Relaxed structures from a DFT study of Cr at the Σ7 (21-30)[0001] symmetric tilt grain boundary in hcp Ru

They can include metastable forms and reference structures, such as a clean host or a free molecule. Learned potentials proposed many of the starting structures, and made any amorphous part.

A periodic cell (CrRu95, net moment 0.9 μB), relaxed in r2SCAN:
96
Lattice="10.8164 0 0 -5.4082 9.3673 0 0 0 12.787" pbc="T T T"
Cr -0.002 1.561 1.065
Ru 2.698 1.565 1.064
Ru 5.406 1.56 1.064
Ru 8.114 1.565 1.064
Ru -1.356 3.896 1.064
Ru 1.352 3.896 1.064
Ru 4.053 3.901 1.064
Ru 6.76 3.901 1.065
Ru -2.706 6.244 1.064
Ru -0.002 6.244 1.064
Ru 2.702 6.244 1.064
Ru 5.406 6.247 1.064
Ru -4.064 8.588 1.064
Ru -1.354 8.586 1.064
Ru 1.35 8.586 1.064
Ru 4.061 8.588 1.064
Ru 1.343 0.784 3.188
Ru 4.053 0.781 3.195
Ru 6.759 0.781 3.195
Ru 9.469 0.785 3.188
Ru -0.002 3.114 3.188
Ru 2.7 3.121 3.193
Ru 5.406 3.122 3.195
Ru 8.112 3.121 3.193
Ru -1.354 5.463 3.195
Ru 1.349 5.463 3.195
Ru 4.054 5.465 3.195
Ru 6.758 5.465 3.195
Ru -2.707 7.807 3.195
Ru -0.002 7.806 3.196
Ru 2.703 7.807 3.195
Ru 5.406 7.808 3.193
Ru -0.002 1.561 5.319
Ru 2.702 1.562 5.328
Ru 5.406 1.561 5.327
Ru 8.111 1.562 5.329
Ru -1.355 3.901 5.328
Ru 1.351 3.901 5.328
Ru 4.054 3.902 5.326
Ru 6.759 3.902 5.326
Ru -2.707 6.244 5.327
Ru -0.002 6.244 5.327
Ru 2.702 6.244 5.327
Ru 5.406 6.245 5.326
Ru -4.06 8.585 5.328
Ru -1.355 8.586 5.327
Ru 1.35 8.586 5.327
Ru 4.056 8.585 5.328
Ru 1.349 0.781 7.458
Ru 4.055 0.78 7.458
Ru 6.757 0.781 7.458
Ru 9.463 0.781 7.458
Ru -0.002 3.121 7.458
Ru 2.7 3.122 7.458
Ru 5.406 3.122 7.458
Ru 8.111 3.122 7.457
Ru -1.355 5.465 7.458
Ru 1.35 5.465 7.458
Ru 4.054 5.464 7.458
Ru 6.758 5.464 7.458
Ru -2.706 7.805 7.458
Ru -0.002 7.806 7.458
Ru 2.701 7.806 7.458
Ru 5.406 7.807 7.458
Ru -0.002 1.561 9.596
Ru 2.702 1.562 9.587
Ru 5.406 1.561 9.588
Ru 8.111 1.562 9.588
Ru -1.356 3.901 9.588
Ru 1.351 3.901 9.588
Ru 4.054 3.902 9.59
Ru 6.759 3.902 9.59
Ru -2.707 6.244 9.588
Ru -0.002 6.244 9.589
Ru 2.702 6.244 9.589
Ru 5.406 6.245 9.59
Ru -4.06 8.585 9.588
Ru -1.354 8.586 9.589
Ru 1.35 8.586 9.589
Ru 4.056 8.586 9.588
Ru 1.343 0.784 11.727
Ru 4.053 0.781 11.72
Ru 6.759 0.781 11.72
Ru 9.469 0.784 11.727
Ru -0.002 3.114 11.727
Ru 2.7 3.121 11.722
Ru 5.406 3.122 11.72
Ru 8.112 3.121 11.723
Ru -1.354 5.463 11.72
Ru 1.349 5.463 11.72
Ru 4.054 5.465 11.72
Ru 6.758 5.465 11.72
Ru -2.707 7.807 11.72
Ru -0.002 7.806 11.72
Ru 2.703 7.807 11.72
Ru 5.406 7.808 11.722

A periodic cell (CrRu96), relaxed in r2SCAN:
97
Lattice="10.8164 0 0 -5.4082 9.3673 0 0 0 12.787" pbc="T T T"
Ru -2.663 6.176 1.049
Ru 2.675 1.53 1.073
Ru 5.38 1.546 1.066
Ru 8.081 1.559 1.082
Ru -1.362 3.923 1.073
Ru 1.328 3.889 1.072
Ru 4.033 3.881 1.082
Ru 6.748 3.894 1.064
Ru -0.017 6.236 1.064
Ru 2.704 6.249 1.067
Ru 5.367 6.206 1.078
Ru -1.347 8.577 1.069
Ru 1.35 8.575 1.064
Ru 3.991 8.561 1.088
Ru -0.118 1.69 1.188
Ru -3.925 8.239 1.499
Ru 1.339 0.783 3.24
Ru 4.045 0.768 3.195
Ru 6.746 0.769 3.198
Ru 9.436 0.766 3.225
Ru 2.686 3.099 3.193
Ru 5.404 3.114 3.185
Ru 8.098 3.123 3.202
Ru -1.35 5.446 3.224
Ru 4.043 5.441 3.206
Ru 1.349 5.459 3.195
Ru 6.76 5.451 3.212
Ru 0.014 7.801 3.211
Ru 2.699 7.804 3.217
Ru 0.001 3.147 3.257
Ru 5.314 7.754 3.3
Ru -2.561 7.751 3.383
Ru -0.009 1.558 5.332
Ru 2.705 1.557 5.33
Ru 5.412 1.561 5.322
Ru 8.097 1.563 5.328
Ru -1.365 3.902 5.338
Ru 1.355 3.905 5.323
Ru 4.056 3.893 5.319
Ru 6.757 3.899 5.332
Ru 0.005 6.238 5.34
Ru 2.697 6.239 5.327
Ru 5.402 6.215 5.347
Ru -4.059 8.577 5.344
Ru 1.353 8.581 5.336
Ru -2.704 6.204 5.369
Ru -1.313 8.595 5.373
Ru 4.039 8.587 5.359
Ru 1.348 0.783 7.446
Ru 4.094 0.766 7.416
Ru 9.446 0.775 7.429
Ru -0.007 3.146 7.442
Ru 5.414 3.123 7.449
Ru 2.704 3.157 7.421
Ru 6.761 0.779 7.453
Ru 8.106 3.123 7.461
Ru -1.352 5.467 7.47
Ru 1.348 5.463 7.456
Ru 4.042 5.459 7.451
Ru 6.763 5.455 7.465
Ru -2.705 7.805 7.461
Ru 0.004 7.799 7.468
Ru 2.689 7.798 7.462
Ru 5.399 7.805 7.457
Ru 2.848 1.609 9.407
Ru -0.095 1.608 9.489
Ru 5.41 6.212 9.528
Ru 5.422 1.56 9.578
Ru 8.108 1.558 9.573
Ru -1.366 3.921 9.584
Ru 1.352 3.911 9.577
Ru 4.058 3.913 9.564
Ru 6.758 3.902 9.594
Ru -0.003 6.246 9.604
Ru 2.69 6.237 9.587
Ru -2.721 6.262 9.596
Ru -4.069 8.579 9.552
Ru -1.363 8.592 9.594
Ru 1.338 8.592 9.591
Ru 4.028 8.597 9.564
Ru 1.48 1.135 11.293
Ru 5.285 7.665 11.594
Ru 4.059 0.784 11.72
Ru 6.757 0.786 11.724
Ru 9.399 0.8 11.703
Ru 5.39 3.125 11.726
Ru 8.112 3.113 11.722
Ru -0.043 3.16 11.712
Ru 2.749 3.187 11.743
Ru 4.044 5.437 11.717
Ru -1.377 5.482 11.709
Ru 1.338 5.468 11.725
Ru 6.734 5.472 11.717
Ru -2.732 7.83 11.717
Ru -0.029 7.815 11.724
Ru 2.671 7.803 11.707
Cr -4.671 9.355 12.78

A periodic cell (CrRu107, net moment 0.6 μB), relaxed in r2SCAN with the first 16 atoms held:
108
Lattice="4.2623 7.1544 0 -4.2623 7.1544 0 0 0 24.4834" pbc="T T T"
Ru 1.066 2.713 0.559
Ru -1.065 4.311 0.594
Ru 1.066 9.867 0.559
Ru -1.065 11.465 0.594
Ru -3.196 7.284 0.99
Ru 1.066 7.285 0.99
Ru -1.065 8.839 1.774
Ru 3.197 8.84 1.774
Ru 1.066 2.329 22.514
Ru 1.066 9.484 22.514
Ru -1.065 6.449 23.426
Ru 3.197 6.448 23.426
Ru 1.066 4.989 23.677
Ru 1.066 12.144 23.677
Ru -1.065 8.812 23.876
Ru 3.197 8.812 23.876
Ru 1.066 4.811 2.075
Ru 1.066 11.966 2.074
Ru -1.065 6.299 2.349
Ru 3.196 6.299 2.349
Ru 1.066 2.23 3.134
Ru 1.066 9.383 3.134
Ru -1.066 3.778 3.307
Ru -1.065 10.932 3.307
Ru -3.196 6.841 3.843
Ru 1.066 6.84 3.849
Ru -1.065 8.357 4.294
Ru 3.198 8.357 4.294
Ru 1.066 4.285 4.785
Ru 1.066 11.439 4.785
Ru -1.065 5.828 5.046
Ru 3.197 5.828 5.046
Ru -3.196 8.872 5.751
Ru 1.066 8.872 5.753
Ru -1.064 3.252 6.001
Ru -1.065 10.406 6.001
Ru -3.197 6.339 6.531
Ru 1.065 6.336 6.534
Ru -1.064 7.857 6.936
Ru 3.196 7.856 6.936
Ru 1.066 3.778 7.463
Ru 1.066 10.937 7.455
Ru -1.06 5.312 7.686
Ru -1.07 12.466 7.686
Ru -3.197 8.384 8.413
Ru 1.066 8.38 8.418
Ru -1.065 2.761 8.685
Ru -1.065 9.916 8.685
Ru -3.196 5.824 9.116
Ru 1.066 5.835 9.159
Ru -1.064 7.34 9.581
Ru 3.195 7.34 9.581
Ru 1.067 3.232 10.178
Ru 1.067 10.389 10.169
Ru -1.06 4.814 10.294
Ru -1.071 11.968 10.294
Ru 1.066 7.807 11.222
Ru -3.196 7.872 11.209
Ru -1.059 9.321 11.45
Ru -1.071 2.166 11.45
Ru -3.196 5.489 11.626
Cr 1.066 5.468 11.623
Ru 1.066 2.877 12.827
Ru -1.08 4.457 12.791
Ru 1.066 10.019 12.838
Ru -1.05 11.612 12.791
Ru -1.062 7.052 13.185
Ru 3.192 7.051 13.186
Ru 1.066 5.494 13.938
Ru -3.196 5.495 14.009
Ru -1.063 2.356 14.302
Ru -1.066 9.51 14.302
Ru -3.197 8.023 14.559
Ru 1.066 8.019 14.561
Ru -1.062 4.938 15.353
Ru -1.069 12.093 15.352
Ru 1.066 3.397 15.522
Ru 1.066 10.545 15.534
Ru -1.064 7.474 16.06
Ru 3.196 7.474 16.059
Ru -3.196 5.959 16.519
Ru 1.067 5.959 16.506
Ru -1.063 2.879 17.003
Ru -1.067 10.033 17.003
Ru -3.196 8.491 17.26
Ru 1.066 8.488 17.259
Ru -1.064 5.441 17.97
Ru 3.196 5.441 17.97
Ru 1.066 3.907 18.22
Ru 1.066 11.062 18.221
Ru -1.066 7.977 18.745
Ru 3.197 7.977 18.745
Ru 1.066 6.451 19.146
Ru -3.196 6.452 19.156
Ru -1.065 3.374 19.679
Ru -1.065 10.529 19.679
Ru 1.066 1.844 19.903
Ru 1.066 8.997 19.904
Ru -1.064 5.919 20.632
Ru 3.196 5.919 20.632
Ru 1.066 4.39 20.91
Ru 1.066 11.544 20.911
Ru -1.064 8.48 21.341
Ru 3.197 8.48 21.34
Ru -3.197 6.961 21.789
Ru 1.066 6.961 21.789
Ru -1.065 3.905 22.398
Ru -1.065 11.06 22.398

A periodic cell (CrRu107, net moment 0.6 μB), relaxed in r2SCAN with the first 16 atoms held:
108
Lattice="4.2623 7.1544 0 -4.2623 7.1544 0 0 0 24.4834" pbc="T T T"
Ru 1.066 2.713 0.559
Ru -1.065 4.311 0.594
Ru 1.066 9.867 0.559
Ru -1.065 11.465 0.594
Ru -3.196 7.284 0.99
Ru 1.066 7.285 0.99
Ru -1.065 8.839 1.774
Ru 3.197 8.84 1.774
Ru 1.066 2.329 22.514
Ru 1.066 9.484 22.514
Ru -1.065 6.449 23.426
Ru 3.197 6.448 23.426
Ru 1.066 4.989 23.677
Ru 1.066 12.144 23.677
Ru -1.065 8.812 23.876
Ru 3.197 8.812 23.876
Ru 1.066 4.813 2.073
Ru 1.066 11.967 2.072
Ru -1.065 6.301 2.344
Ru 3.197 6.301 2.344
Ru 1.066 2.235 3.133
Ru 1.066 9.389 3.133
Ru -1.065 3.783 3.307
Ru -1.065 10.937 3.307
Ru -3.196 6.845 3.839
Ru 1.066 6.846 3.839
Ru -1.065 8.363 4.293
Ru 3.197 8.363 4.293
Ru 1.066 4.292 4.784
Ru 1.066 11.447 4.782
Ru -1.063 5.836 5.044
Ru 3.196 5.836 5.044
Ru -3.196 8.88 5.748
Ru 1.066 8.877 5.748
Ru -1.065 3.259 5.996
Ru -1.065 10.413 5.996
Ru -3.197 6.345 6.526
Ru 1.066 6.344 6.537
Ru -1.065 7.869 6.935
Ru 3.197 7.869 6.934
Ru 1.066 3.789 7.455
Ru 1.066 10.944 7.454
Ru -1.064 5.32 7.682
Ru -1.066 12.474 7.682
Ru -3.197 8.4 8.415
Ru 1.066 8.397 8.415
Ru -1.063 2.774 8.687
Ru -1.067 9.928 8.687
Ru -3.196 5.837 9.112
Ru 1.066 5.837 9.134
Ru -1.063 7.352 9.566
Ru 3.194 7.352 9.566
Ru 1.066 3.268 10.177
Ru 1.066 10.412 10.165
Ru -1.064 4.83 10.29
Ru -1.067 11.985 10.29
Ru -3.196 7.873 11.196
Ru 1.066 7.864 11.197
Ru -1.064 2.173 11.44
Ru -1.066 9.328 11.44
Ru -3.196 5.509 11.631
Ru 1.066 5.496 11.709
Ru 1.067 2.868 12.847
Ru -1.091 4.44 12.811
Ru 1.066 10 12.836
Ru -1.039 11.595 12.811
Ru -1.049 7.016 13.235
Ru 3.179 7.017 13.235
Ru -3.196 5.477 14.014
Cr 1.066 5.471 14.026
Ru -1.067 2.341 14.307
Ru -1.062 9.495 14.307
Ru -3.197 8.012 14.569
Ru 1.066 7.989 14.574
Ru -1.054 4.929 15.347
Ru -1.076 12.083 15.347
Ru 1.066 3.366 15.525
Ru 1.066 10.524 15.538
Ru -1.063 7.462 16.066
Ru 3.196 7.462 16.066
Ru -3.196 5.946 16.521
Ru 1.067 5.953 16.493
Ru -1.063 2.868 17.011
Ru -1.067 10.023 17.011
Ru -3.196 8.478 17.268
Ru 1.066 8.474 17.265
Ru -1.061 5.434 17.971
Ru 3.193 5.434 17.971
Ru 1.066 3.898 18.22
Ru 1.066 11.057 18.223
Ru -1.065 7.968 18.753
Ru 3.196 7.968 18.753
Ru -3.196 6.449 19.155
Ru 1.066 6.446 19.155
Ru -1.066 3.37 19.679
Ru -1.065 10.524 19.679
Ru 1.066 1.84 19.906
Ru 1.066 8.994 19.906
Ru -1.066 5.915 20.634
Ru 3.198 5.915 20.634
Ru 1.066 4.386 20.912
Ru 1.066 11.539 20.912
Ru -1.065 8.476 21.343
Ru 3.198 8.476 21.343
Ru -3.197 6.959 21.79
Ru 1.066 6.958 21.787
Ru -1.065 3.903 22.4
Ru -1.065 11.058 22.4

A periodic cell (CrRu107, net moment 0.6 μB), relaxed in r2SCAN with the first 16 atoms held:
108
Lattice="4.2623 7.1544 0 -4.2623 7.1544 0 0 0 24.4834" pbc="T T T"
Ru 1.066 2.713 0.559
Ru -1.065 4.311 0.594
Ru 1.066 9.867 0.559
Ru -1.065 11.465 0.594
Ru -3.196 7.284 0.99
Ru 1.066 7.285 0.99
Ru -1.065 8.839 1.774
Ru 3.197 8.84 1.774
Ru 1.066 2.329 22.514
Ru 1.066 9.484 22.514
Ru -1.065 6.449 23.426
Ru 3.197 6.448 23.426
Ru 1.066 4.989 23.677
Ru 1.066 12.144 23.677
Ru -1.065 8.812 23.876
Ru 3.197 8.812 23.876
Ru 1.066 4.814 2.072
Ru 1.066 11.968 2.072
Ru -1.065 6.301 2.344
Ru 3.197 6.301 2.342
Ru 1.066 2.236 3.132
Ru 1.066 9.39 3.132
Ru -1.066 3.784 3.306
Ru -1.065 10.938 3.306
Ru -3.197 6.847 3.839
Ru 1.067 6.846 3.839
Ru -1.065 8.365 4.292
Ru 3.197 8.365 4.292
Ru 1.066 4.294 4.781
Ru 1.066 11.449 4.781
Ru -1.065 5.837 5.041
Ru 3.197 5.837 5.046
Ru -3.197 8.881 5.746
Ru 1.066 8.881 5.747
Ru -1.065 3.262 5.996
Ru -1.065 10.416 5.995
Ru -3.197 6.348 6.526
Ru 1.065 6.348 6.526
Ru -1.065 7.872 6.932
Ru 3.197 7.871 6.933
Ru 1.067 3.794 7.452
Ru 1.064 10.948 7.452
Ru -1.065 5.325 7.68
Ru -1.065 12.477 7.683
Ru -3.197 8.402 8.41
Ru 1.066 8.402 8.41
Ru -1.065 2.775 8.684
Ru -1.065 9.931 8.69
Ru -3.201 5.842 9.117
Ru 1.072 5.842 9.117
Ru -1.066 7.36 9.57
Ru 3.197 7.365 9.572
Ru 1.068 3.271 10.168
Ru 1.064 10.425 10.168
Ru -1.066 4.833 10.277
Ru -1.065 11.98 10.319
Ru -3.199 7.886 11.194
Ru 1.069 7.886 11.194
Ru -1.065 2.196 11.433
Ru -1.066 9.353 11.429
Ru -3.198 5.502 11.641
Ru 1.067 5.501 11.641
Ru 1.07 2.882 12.839
Ru -1.066 4.464 12.805
Ru 1.063 10.036 12.838
Cr -1.066 11.603 12.81
Ru 3.197 7.031 13.167
Ru -1.066 7.06 13.182
Ru -3.184 5.479 14.012
Ru 1.053 5.479 14.012
Ru -1.065 2.34 14.307
Ru -1.065 9.512 14.313
Ru -3.197 8.014 14.555
Ru 1.066 8.014 14.555
Ru -1.065 12.075 15.331
Ru -1.065 4.917 15.377
Ru 1.067 3.378 15.535
Ru 1.064 10.533 15.535
Ru -1.065 7.468 16.058
Ru 3.197 7.467 16.057
Ru -3.2 5.948 16.523
Ru 1.071 5.948 16.523
Ru -1.065 2.866 17.01
Ru -1.065 10.023 17.004
Ru -3.197 8.477 17.266
Ru 1.067 8.477 17.266
Ru -1.065 5.435 17.976
Ru 3.197 5.433 17.975
Ru 1.068 3.901 18.225
Ru 1.065 11.055 18.226
Ru -1.066 7.968 18.75
Ru 3.197 7.967 18.749
Ru -3.196 6.446 19.159
Ru 1.065 6.446 19.158
Ru -1.065 3.368 19.681
Ru -1.065 10.523 19.683
Ru 1.066 1.837 19.906
Ru 1.066 8.991 19.906
Ru -1.065 5.915 20.637
Ru 3.197 5.913 20.63
Ru 1.065 4.386 20.913
Ru 1.067 11.54 20.913
Ru -1.065 8.475 21.343
Ru 3.198 8.476 21.343
Ru -3.198 6.958 21.791
Ru 1.067 6.958 21.791
Ru -1.065 3.904 22.399
Ru -1.065 11.059 22.398

A periodic cell (CrRu107, net moment 0.9 μB), relaxed in r2SCAN with the first 16 atoms held:
108
Lattice="4.2623 7.1544 0 -4.2623 7.1544 0 0 0 24.4834" pbc="T T T"
Ru 1.066 2.713 0.559
Ru -1.065 4.311 0.594
Ru 1.066 9.867 0.559
Ru -1.065 11.465 0.594
Ru -3.196 7.284 0.99
Ru 1.066 7.285 0.99
Ru -1.065 8.839 1.774
Ru 3.197 8.84 1.774
Ru 1.066 2.329 22.514
Ru 1.066 9.484 22.514
Ru -1.065 6.449 23.426
Ru 3.197 6.448 23.426
Ru 1.066 4.989 23.677
Ru 1.066 12.144 23.677
Ru -1.065 8.812 23.876
Ru 3.197 8.812 23.876
Ru 1.066 4.814 2.071
Ru 1.066 11.968 2.071
Ru -1.065 6.301 2.342
Ru 3.197 6.301 2.343
Ru 1.066 2.236 3.131
Ru 1.066 9.391 3.131
Ru -1.065 3.784 3.305
Ru -1.065 10.938 3.304
Ru -3.196 6.848 3.835
Ru 1.066 6.847 3.835
Ru -1.065 8.365 4.291
Ru 3.198 8.365 4.291
Ru 1.067 4.295 4.779
Ru 1.066 11.449 4.779
Ru -1.065 5.837 5.038
Ru 3.197 5.837 5.037
Ru -3.196 8.881 5.745
Ru 1.066 8.882 5.745
Ru -1.065 3.262 5.993
Ru -1.065 10.417 5.993
Ru -3.197 6.348 6.523
Ru 1.066 6.348 6.523
Ru -1.065 7.871 6.929
Ru 3.197 7.872 6.93
Ru 1.066 3.793 7.45
Ru 1.066 10.948 7.45
Ru -1.065 5.324 7.677
Ru -1.065 12.479 7.68
Ru -3.197 8.403 8.407
Ru 1.066 8.403 8.406
Ru -1.065 2.777 8.681
Ru -1.065 9.93 8.681
Ru -3.194 5.842 9.113
Ru 1.065 5.842 9.113
Ru -1.065 7.36 9.564
Ru 3.197 7.36 9.564
Ru 1.067 3.265 10.164
Ru 1.066 10.419 10.164
Ru -1.065 4.832 10.282
Ru -1.065 11.983 10.28
Ru -3.197 7.88 11.193
Ru 1.067 7.879 11.194
Ru -1.065 2.19 11.44
Ru -1.065 9.342 11.44
Ru -3.208 5.511 11.642
Ru 1.077 5.511 11.642
Ru 1.068 2.871 12.841
Ru -1.065 4.464 12.812
Ru 1.065 10.026 12.841
Ru -1.065 11.62 12.832
Ru -1.066 7.049 13.229
Ru 3.197 7.039 13.232
Ru -3.205 5.481 14.028
Ru 1.076 5.481 14.028
Ru -1.065 2.353 14.301
Ru -1.065 9.511 14.312
Ru -3.194 8.022 14.576
Ru 1.063 8.022 14.576
Ru -1.065 4.927 15.374
Cr -1.065 12.081 15.372
Ru 1.071 3.388 15.546
Ru 1.061 10.543 15.546
Ru 3.198 7.465 16.05
Ru -1.065 7.473 16.063
Ru -3.198 5.947 16.525
Ru 1.069 5.947 16.525
Ru -1.065 2.865 17.016
Ru -1.065 10.029 17.014
Ru -3.197 8.478 17.273
Ru 1.068 8.478 17.273
Ru -1.065 5.43 17.983
Ru 3.197 5.428 17.963
Ru 1.068 3.902 18.227
Ru 1.064 11.056 18.227
Ru -1.065 7.969 18.753
Ru 3.197 7.967 18.754
Ru -3.198 6.445 19.162
Ru 1.068 6.445 19.163
Ru -1.065 3.37 19.683
Ru -1.065 10.525 19.681
Ru 1.067 1.837 19.909
Ru 1.066 8.992 19.909
Ru -1.065 5.915 20.639
Ru 3.197 5.915 20.638
Ru 1.067 4.387 20.917
Ru 1.066 11.541 20.917
Ru -1.065 8.475 21.345
Ru 3.198 8.476 21.344
Ru -3.196 6.959 21.793
Ru 1.066 6.959 21.792
Ru -1.065 3.902 22.402
Ru -1.065 11.056 22.402

A periodic cell (CrRu107, net moment 0.8 μB), relaxed in r2SCAN with the first 16 atoms held:
108
Lattice="4.2623 7.1544 0 -4.2623 7.1544 0 0 0 24.4834" pbc="T T T"
Ru 1.066 2.713 0.559
Ru -1.065 4.311 0.594
Ru 1.066 9.867 0.559
Ru -1.065 11.465 0.594
Ru -3.196 7.284 0.99
Ru 1.066 7.285 0.99
Ru -1.065 8.839 1.774
Ru 3.197 8.84 1.774
Ru 1.066 2.329 22.514
Ru 1.066 9.484 22.514
Ru -1.065 6.449 23.426
Ru 3.197 6.448 23.426
Ru 1.066 4.989 23.677
Ru 1.066 12.144 23.677
Ru -1.065 8.812 23.876
Ru 3.197 8.812 23.876
Ru 1.066 4.811 2.07
Ru 1.066 11.965 2.071
Ru -1.066 6.299 2.343
Ru 3.197 6.299 2.343
Ru 1.066 2.23 3.131
Ru 1.066 9.385 3.131
Ru -1.066 3.78 3.305
Ru -1.065 10.934 3.305
Ru -3.196 6.843 3.838
Ru 1.066 6.841 3.835
Ru -1.064 8.357 4.288
Ru 3.197 8.357 4.288
Ru 1.066 4.285 4.782
Ru 1.066 11.442 4.78
Ru -1.062 5.828 5.039
Ru 3.194 5.828 5.039
Ru -3.196 8.872 5.743
Ru 1.066 8.87 5.744
Ru -1.064 3.252 5.991
Ru -1.066 10.407 5.991
Ru -3.197 6.336 6.521
Ru 1.065 6.34 6.538
Ru -1.064 7.853 6.929
Ru 3.195 7.853 6.929
Ru 1.066 10.93 7.45
Ru 1.066 3.771 7.457
Ru -1.057 5.315 7.684
Ru -1.073 12.469 7.684
Ru -3.197 8.386 8.405
Ru 1.066 8.367 8.408
Ru -1.067 2.759 8.675
Ru -1.064 9.913 8.675
Ru -3.196 5.825 9.104
Cr 1.066 5.837 9.091
Ru -1.064 7.337 9.558
Ru 3.195 7.337 9.557
Ru 1.066 3.253 10.147
Ru 1.066 10.398 10.158
Ru -1.068 4.81 10.258
Ru -1.063 11.964 10.258
Ru -3.197 7.885 11.208
Ru 1.066 7.88 11.186
Ru -1.063 2.18 11.435
Ru -1.068 9.334 11.435
Ru -3.197 5.508 11.624
Ru 1.066 5.526 11.59
Ru 1.066 2.871 12.836
Ru -1.06 4.466 12.79
Ru 1.066 10.021 12.832
Ru -1.071 11.62 12.79
Ru -1.073 7.045 13.22
Ru 3.203 7.045 13.221
Ru -3.196 5.485 14.008
Ru 1.066 5.49 13.995
Ru -1.065 2.363 14.305
Ru -1.064 9.517 14.305
Ru -3.197 8.029 14.573
Ru 1.065 8.026 14.574
Ru -1.065 4.936 15.363
Ru -1.066 12.091 15.363
Ru 1.066 3.391 15.538
Ru 1.066 10.544 15.54
Ru -1.065 7.479 16.066
Ru 3.198 7.479 16.066
Ru -3.196 5.961 16.523
Ru 1.066 5.96 16.515
Ru -1.065 2.877 17.012
Ru -1.065 10.031 17.012
Ru -3.196 8.488 17.27
Ru 1.066 8.487 17.269
Ru -1.064 5.443 17.975
Ru 3.196 5.443 17.976
Ru 1.066 3.909 18.226
Ru 1.066 11.063 18.227
Ru -1.065 7.976 18.753
Ru 3.196 7.976 18.753
Ru -3.196 6.452 19.161
Ru 1.066 6.452 19.162
Ru -1.065 3.376 19.683
Ru -1.065 10.53 19.683
Ru 1.066 1.845 19.907
Ru 1.066 8.999 19.908
Ru -1.065 5.919 20.639
Ru 3.197 5.919 20.639
Ru 1.066 4.39 20.915
Ru 1.066 11.544 20.915
Ru -1.065 8.48 21.344
Ru 3.198 8.48 21.344
Ru -3.196 6.962 21.793
Ru 1.066 6.962 21.793
Ru -1.065 3.904 22.4
Ru -1.065 11.059 22.4

A periodic cell (CrRu107, net moment 1 μB), relaxed in r2SCAN with the first 16 atoms held:
108
Lattice="4.2623 7.1544 0 -4.2623 7.1544 0 0 0 24.4834" pbc="T T T"
Ru 1.066 2.713 0.559
Ru -1.065 4.311 0.594
Ru 1.066 9.867 0.559
Ru -1.065 11.465 0.594
Ru -3.196 7.284 0.99
Ru 1.066 7.285 0.99
Ru -1.065 8.839 1.774
Ru 3.197 8.84 1.774
Ru 1.066 2.329 22.514
Ru 1.066 9.484 22.514
Ru -1.065 6.449 23.426
Ru 3.197 6.448 23.426
Ru 1.066 4.989 23.677
Ru 1.066 12.144 23.677
Ru -1.065 8.812 23.876
Ru 3.197 8.812 23.876
Ru 1.066 4.812 2.071
Ru 1.067 11.966 2.071
Ru -1.065 6.3 2.344
Ru 3.197 6.299 2.347
Ru 1.066 2.23 3.13
Ru 1.066 9.384 3.13
Ru -1.065 3.779 3.303
Ru -1.066 10.934 3.303
Ru -3.196 6.842 3.839
Ru 1.066 6.842 3.839
Ru -1.065 8.357 4.289
Ru 3.198 8.358 4.29
Ru 1.067 4.289 4.778
Ru 1.065 11.443 4.778
Ru -1.065 5.831 5.04
Ru 3.197 5.83 5.041
Ru -3.197 8.873 5.744
Ru 1.067 8.873 5.744
Ru -1.065 3.255 5.993
Ru -1.065 10.41 5.995
Ru -3.199 6.338 6.523
Ru 1.067 6.338 6.523
Ru -1.065 7.864 6.931
Ru 3.197 7.861 6.936
Ru 1.068 3.786 7.451
Ru 1.063 10.94 7.451
Ru -1.065 5.307 7.67
Ru -1.065 12.461 7.694
Ru -3.196 8.39 8.406
Ru 1.066 8.391 8.406
Ru -1.065 2.76 8.674
Ru -1.065 9.921 8.672
Ru -3.195 5.829 9.111
Ru 1.066 5.829 9.111
Ru -1.065 7.355 9.57
Ru 3.197 7.357 9.582
Ru 1.074 3.272 10.156
Ru 1.059 10.427 10.156
Ru -1.065 4.823 10.268
Cr -1.065 11.955 10.271
Ru -3.191 7.886 11.19
Ru 1.061 7.886 11.19
Ru -1.065 2.184 11.446
Ru -1.065 9.34 11.431
Ru -3.192 5.507 11.625
Ru 1.06 5.507 11.625
Ru 1.069 2.872 12.831
Ru -1.065 4.467 12.796
Ru 1.063 10.026 12.831
Ru -1.065 11.624 12.768
Ru -1.066 7.046 13.219
Ru 3.196 7.047 13.196
Ru -3.207 5.484 14.008
Ru 1.077 5.484 14.008
Ru -1.065 2.36 14.3
Ru -1.065 9.514 14.303
Ru -3.198 8.025 14.569
Ru 1.067 8.025 14.569
Ru -1.065 4.935 15.364
Ru -1.065 12.084 15.366
Ru 1.066 3.386 15.537
Ru 1.066 10.541 15.537
Ru -1.065 7.477 16.064
Ru 3.198 7.476 16.066
Ru -3.195 5.96 16.523
Ru 1.065 5.96 16.523
Ru -1.065 2.874 17.011
Ru -1.065 10.029 17.011
Ru -3.196 8.486 17.269
Ru 1.066 8.486 17.269
Ru -1.065 5.442 17.977
Ru 3.197 5.441 17.974
Ru 1.066 3.907 18.226
Ru 1.067 11.061 18.226
Ru -1.065 7.974 18.753
Ru 3.197 7.975 18.751
Ru -3.197 6.45 19.161
Ru 1.067 6.45 19.161
Ru -1.065 3.374 19.683
Ru -1.065 10.529 19.682
Ru 1.066 1.843 19.907
Ru 1.066 8.998 19.907
Ru -1.065 5.918 20.639
Ru 3.197 5.918 20.64
Ru 1.066 4.389 20.915
Ru 1.066 11.543 20.915
Ru -1.065 8.479 21.344
Ru 3.198 8.479 21.344
Ru -3.196 6.961 21.794
Ru 1.066 6.962 21.794
Ru -1.065 3.904 22.4
Ru -1.065 11.058 22.4
